Relaxed structures from a DFT study of Al2O3 (R-3c); corundum-type structure, in tension along [2-1-13]

They can include metastable forms, forms that only their symmetry keeps from distorting, and reference structures, such as a clean host or a free molecule. Many lattices were held, and may come from another functional.

The crystal (Al2O3), relaxed in r2SCAN with its tensile strain held at 1% and its other strains free:
{"group": "P-1", "cell": {"a": 4.746, "b": 4.752, "c": 5.136, "alpha": 62.68, "beta": 89.8, "gamma": 60.08}, "sites": [["Al", "2i", 0.1479, 0.7039, 0.4453], ["Al", "2i", 0.352, 0.2963, 0.0547], ["O", "2i", 0.0564, 0.5001, 0.25], ["O", "2i", 0.2499, 0.8066, 0.7499], ["O", "2i", 0.4436, 0.8066, 0.2498]]}

The crystal (Al2O3), relaxed in r2SCAN with its tensile strain held at 2.5% and its other strains free:
{"group": "P-1", "cell": {"a": 4.733, "b": 4.748, "c": 5.148, "alpha": 63.16, "beta": 89.5, "gamma": 60.21}, "sites": [["Al", "2i", 0.1471, 0.7046, 0.4462], ["Al", "2i", 0.3524, 0.2958, 0.0537], ["O", "2i", 0.0567, 0.5, 0.2503], ["O", "2i", 0.25, 0.8071, 0.7494], ["O", "2i", 0.443, 0.8074, 0.2491]]}

The crystal (Al2O3), relaxed in r2SCAN with its tensile strain held at 5% and its other strains free:
{"group": "P-1", "cell": {"a": 4.71, "b": 4.748, "c": 5.163, "alpha": 63.98, "beta": 89.0, "gamma": 60.49}, "sites": [["Al", "2i", 0.1451, 0.7069, 0.4468], ["Al", "2i", 0.3534, 0.2944, 0.0528], ["O", "2i", 0.0573, 0.4997, 0.2509], ["O", "2i", 0.25, 0.8082, 0.7482], ["O", "2i", 0.441, 0.8098, 0.2471]]}

The crystal (Al2O3), relaxed in r2SCAN with its tensile strain held at 7.5% and its other strains free:
{"group": "P-1", "cell": {"a": 4.686, "b": 4.758, "c": 5.167, "alpha": 64.83, "beta": 88.5, "gamma": 60.86}, "sites": [["Al", "2i", 0.1412, 0.7116, 0.4456], ["Al", "2i", 0.3549, 0.2916, 0.053], ["O", "2i", 0.0579, 0.4991, 0.2518], ["O", "2i", 0.2506, 0.8094, 0.7457], ["O", "2i", 0.437, 0.8139, 0.2431]]}

The crystal (Al2O3), relaxed in r2SCAN with its tensile strain held at 12.5% and its other strains free:
{"group": "P-1", "cell": {"a": 4.582, "b": 4.866, "c": 5.11, "alpha": 67.39, "beta": 88.74, "gamma": 62.35}, "sites": [["Al", "2i", 0.1207, 0.7357, 0.4327], ["Al", "2i", 0.3583, 0.2691, 0.065], ["O", "2i", 0.0522, 0.5, 0.2508], ["O", "2i", 0.256, 0.8257, 0.7238], ["O", "2i", 0.4144, 0.8307, 0.2213]]}

The crystal (Al2O3), relaxed in r2SCAN with its tensile strain held at 8.75% and its other strains free:
{"group": "P-1", "cell": {"a": 4.666, "b": 4.774, "c": 5.158, "alpha": 65.36, "beta": 88.38, "gamma": 61.17}, "sites": [["Al", "2i", 0.1365, 0.7175, 0.4424], ["Al", "2i", 0.3557, 0.2884, 0.054], ["O", "2i", 0.0576, 0.4987, 0.2523], ["O", "2i", 0.2516, 0.8107, 0.7429], ["O", "2i", 0.4321, 0.8184, 0.2387]]}

The crystal (Al2O3), relaxed in r2SCAN with its tensile strain held at 11.25% and its other strains free:
{"group": "P-1", "cell": {"a": 4.62, "b": 4.824, "c": 5.131, "alpha": 66.52, "beta": 88.31, "gamma": 61.9}, "sites": [["Al", "2i", 0.1241, 0.7321, 0.4338], ["Al", "2i", 0.3571, 0.2803, 0.0572], ["O", "2i", 0.0554, 0.499, 0.2525], ["O", "2i", 0.2548, 0.8147, 0.7342], ["O", "2i", 0.4188, 0.83, 0.227]]}

The crystal (Al2O3), relaxed in r2SCAN with its tensile strain held at 10.63% and its other strains free:
{"group": "P-1", "cell": {"a": 4.633, "b": 4.811, "c": 5.14, "alpha": 66.18, "beta": 88.23, "gamma": 61.67}, "sites": [["Al", "2i", 0.1276, 0.728, 0.4362], ["Al", "2i", 0.3568, 0.2827, 0.056], ["O", "2i", 0.0562, 0.4989, 0.2525], ["O", "2i", 0.2538, 0.8132, 0.7369], ["O", "2i", 0.4229, 0.8268, 0.2307]]}

The crystal (Al2O3), relaxed in r2SCAN with its tensile strain held at 10% and its other strains free:
{"group": "P-1", "cell": {"a": 4.645, "b": 4.795, "c": 5.147, "alpha": 65.91, "beta": 88.3, "gamma": 61.52}, "sites": [["Al", "2i", 0.1309, 0.7243, 0.4386], ["Al", "2i", 0.3562, 0.2851, 0.0549], ["O", "2i", 0.0565, 0.499, 0.2523], ["O", "2i", 0.253, 0.8123, 0.7393], ["O", "2i", 0.4264, 0.8236, 0.2337]]}

The crystal (Al2O3), relaxed in PBEsol with its tensile strain held at 1% and its other strains free:
{"group": "P-1", "cell": {"a": 4.766, "b": 4.771, "c": 5.151, "alpha": 62.64, "beta": 89.81, "gamma": 60.08}, "sites": [["Al", "2i", 0.1477, 0.7043, 0.4446], ["Al", "2i", 0.3522, 0.2959, 0.0554], ["O", "2i", 0.0559, 0.5001, 0.25], ["O", "2i", 0.2499, 0.8062, 0.7499], ["O", "2i", 0.4441, 0.8061, 0.2499]]}

The crystal (Al2O3), relaxed in PBEsol with its tensile strain held at 2.5% and its other strains free:
{"group": "P-1", "cell": {"a": 4.752, "b": 4.766, "c": 5.164, "alpha": 63.12, "beta": 89.52, "gamma": 60.21}, "sites": [["Al", "2i", 0.1471, 0.7047, 0.4457], ["Al", "2i", 0.3525, 0.2957, 0.0543], ["O", "2i", 0.0561, 0.5002, 0.2501], ["O", "2i", 0.2498, 0.8068, 0.7496], ["O", "2i", 0.4438, 0.8068, 0.2495]]}

The crystal (Al2O3), relaxed in PBEsol with its tensile strain held at 5% and its other strains free:
{"group": "P-1", "cell": {"a": 4.73, "b": 4.764, "c": 5.18, "alpha": 63.94, "beta": 89.02, "gamma": 60.48}, "sites": [["Al", "2i", 0.1453, 0.7068, 0.4465], ["Al", "2i", 0.3534, 0.2944, 0.0533], ["O", "2i", 0.0568, 0.4999, 0.2507], ["O", "2i", 0.2498, 0.8078, 0.7484], ["O", "2i", 0.442, 0.809, 0.2475]]}

The crystal (Al2O3), relaxed in PBEsol with its tensile strain held at 7.5% and its other strains free:
{"group": "P-1", "cell": {"a": 4.705, "b": 4.773, "c": 5.186, "alpha": 64.79, "beta": 88.52, "gamma": 60.83}, "sites": [["Al", "2i", 0.1421, 0.7109, 0.4457], ["Al", "2i", 0.3547, 0.292, 0.0532], ["O", "2i", 0.0575, 0.4993, 0.2517], ["O", "2i", 0.2503, 0.8088, 0.7463], ["O", "2i", 0.4386, 0.8127, 0.244]]}

The crystal (Al2O3), relaxed in PBEsol with its tensile strain held at 12.5% and its other strains free:
{"group": "P-1", "cell": {"a": 4.607, "b": 4.865, "c": 5.141, "alpha": 67.2, "beta": 88.58, "gamma": 62.27}, "sites": [["Al", "2i", 0.1224, 0.7343, 0.433], ["Al", "2i", 0.3574, 0.2746, 0.0611], ["O", "2i", 0.0528, 0.5001, 0.2512], ["O", "2i", 0.2553, 0.8204, 0.7283], ["O", "2i", 0.4169, 0.8305, 0.2236]]}

The crystal (Al2O3), relaxed in PBEsol with its tensile strain held at 8.75% and its other strains free:
{"group": "P-1", "cell": {"a": 4.687, "b": 4.786, "c": 5.181, "alpha": 65.29, "beta": 88.36, "gamma": 61.1}, "sites": [["Al", "2i", 0.1382, 0.7157, 0.4434], ["Al", "2i", 0.3555, 0.2893, 0.054], ["O", "2i", 0.0574, 0.499, 0.2522], ["O", "2i", 0.251, 0.8099, 0.7439], ["O", "2i", 0.4346, 0.8166, 0.2403]]}

The crystal (Al2O3), relaxed in PBEsol with its tensile strain held at 11.25% and its other strains free:
{"group": "P-1", "cell": {"a": 4.645, "b": 4.828, "c": 5.158, "alpha": 66.4, "beta": 88.2, "gamma": 61.78}, "sites": [["Al", "2i", 0.1277, 0.7284, 0.4361], ["Al", "2i", 0.3571, 0.2822, 0.0568], ["O", "2i", 0.0558, 0.4989, 0.2526], ["O", "2i", 0.2534, 0.8136, 0.7365], ["O", "2i", 0.4235, 0.8266, 0.2303]]}

The crystal (Al2O3), relaxed in PBEsol with its tensile strain held at 10% and its other strains free:
{"group": "P-1", "cell": {"a": 4.667, "b": 4.803, "c": 5.173, "alpha": 65.83, "beta": 88.26, "gamma": 61.43}, "sites": [["Al", "2i", 0.1337, 0.7213, 0.4404], ["Al", "2i", 0.3562, 0.2863, 0.0549], ["O", "2i", 0.0568, 0.4989, 0.2524], ["O", "2i", 0.2519, 0.8115, 0.741], ["O", "2i", 0.43, 0.8208, 0.2361]]}

The crystal (Al2O3), relaxed in RPBE with its tensile strain held at 1% and its other strains free:
{"group": "P-1", "cell": {"a": 4.829, "b": 4.836, "c": 5.224, "alpha": 62.69, "beta": 89.78, "gamma": 60.08}, "sites": [["Al", "2i", 0.1474, 0.7046, 0.4444], ["Al", "2i", 0.3525, 0.2955, 0.0556], ["O", "2i", 0.0566, 0.5, 0.2501], ["O", "2i", 0.25, 0.8067, 0.7497], ["O", "2i", 0.4433, 0.8068, 0.2496]]}

The crystal (Al2O3), relaxed in RPBE with its tensile strain held at 2.5% and its other strains free:
{"group": "P-1", "cell": {"a": 4.816, "b": 4.834, "c": 5.234, "alpha": 63.17, "beta": 89.46, "gamma": 60.21}, "sites": [["Al", "2i", 0.1465, 0.7056, 0.4451], ["Al", "2i", 0.353, 0.2949, 0.0548], ["O", "2i", 0.057, 0.4997, 0.2506], ["O", "2i", 0.25, 0.8072, 0.7491], ["O", "2i", 0.4425, 0.8079, 0.2485]]}

The crystal (Al2O3), relaxed in RPBE with its tensile strain held at 5% and its other strains free:
{"group": "P-1", "cell": {"a": 4.792, "b": 4.838, "c": 5.242, "alpha": 63.99, "beta": 88.91, "gamma": 60.51}, "sites": [["Al", "2i", 0.1438, 0.7089, 0.4451], ["Al", "2i", 0.3545, 0.2928, 0.0544], ["O", "2i", 0.0579, 0.4991, 0.2515], ["O", "2i", 0.2503, 0.8082, 0.7473], ["O", "2i", 0.4398, 0.8108, 0.2455]]}

The crystal (Al2O3), relaxed in RPBE with its tensile strain held at 7.5% and its other strains free:
{"group": "P-1", "cell": {"a": 4.765, "b": 4.855, "c": 5.234, "alpha": 64.9, "beta": 88.43, "gamma": 60.96}, "sites": [["Al", "2i", 0.1381, 0.7164, 0.442], ["Al", "2i", 0.3565, 0.2884, 0.0557], ["O", "2i", 0.0586, 0.4982, 0.2528], ["O", "2i", 0.2513, 0.8098, 0.7435], ["O", "2i", 0.4338, 0.8168, 0.2395]]}

The crystal (Al2O3), relaxed in RPBE with its tensile strain held at 10% and its other strains free:
{"group": "P-1", "cell": {"a": 4.714, "b": 4.904, "c": 5.205, "alpha": 66.11, "beta": 88.44, "gamma": 61.72}, "sites": [["Al", "2i", 0.126, 0.7309, 0.4334], ["Al", "2i", 0.3578, 0.2799, 0.0585], ["O", "2i", 0.0564, 0.4984, 0.2528], ["O", "2i", 0.2541, 0.8148, 0.7345], ["O", "2i", 0.4206, 0.828, 0.2277]]}

The crystal (Al2O3), relaxed in RPBE with its tensile strain held at 12.5% and its other strains free:
{"group": "P-1", "cell": {"a": 4.652, "b": 4.979, "c": 5.17, "alpha": 67.63, "beta": 88.91, "gamma": 62.42}, "sites": [["Al", "2i", 0.1185, 0.7385, 0.4304], ["Al", "2i", 0.3612, 0.2605, 0.0727], ["O", "2i", 0.0524, 0.4993, 0.2508], ["O", "2i", 0.256, 0.8329, 0.7162], ["O", "2i", 0.4112, 0.8316, 0.2161]]}

The crystal (Al2O3), relaxed in RPBE with its tensile strain held at 6.25% and its other strains free:
{"group": "P-1", "cell": {"a": 4.777, "b": 4.846, "c": 5.24, "alpha": 64.44, "beta": 88.68, "gamma": 60.72}, "sites": [["Al", "2i", 0.1412, 0.7122, 0.4438], ["Al", "2i", 0.3554, 0.2908, 0.0548], ["O", "2i", 0.0583, 0.4986, 0.2521], ["O", "2i", 0.2506, 0.809, 0.7455], ["O", "2i", 0.4369, 0.8137, 0.2426]]}

The crystal (Al2O3), relaxed in RPBE with its tensile strain held at 8.65% and its other strains free:
{"group": "P-1", "cell": {"a": 4.743, "b": 4.874, "c": 5.223, "alpha": 65.43, "beta": 88.38, "gamma": 61.28}, "sites": [["Al", "2i", 0.1333, 0.7223, 0.4387], ["Al", "2i", 0.3571, 0.2851, 0.0564], ["O", "2i", 0.0578, 0.4982, 0.2528], ["O", "2i", 0.2523, 0.8117, 0.7401], ["O", "2i", 0.4286, 0.8214, 0.2349]]}
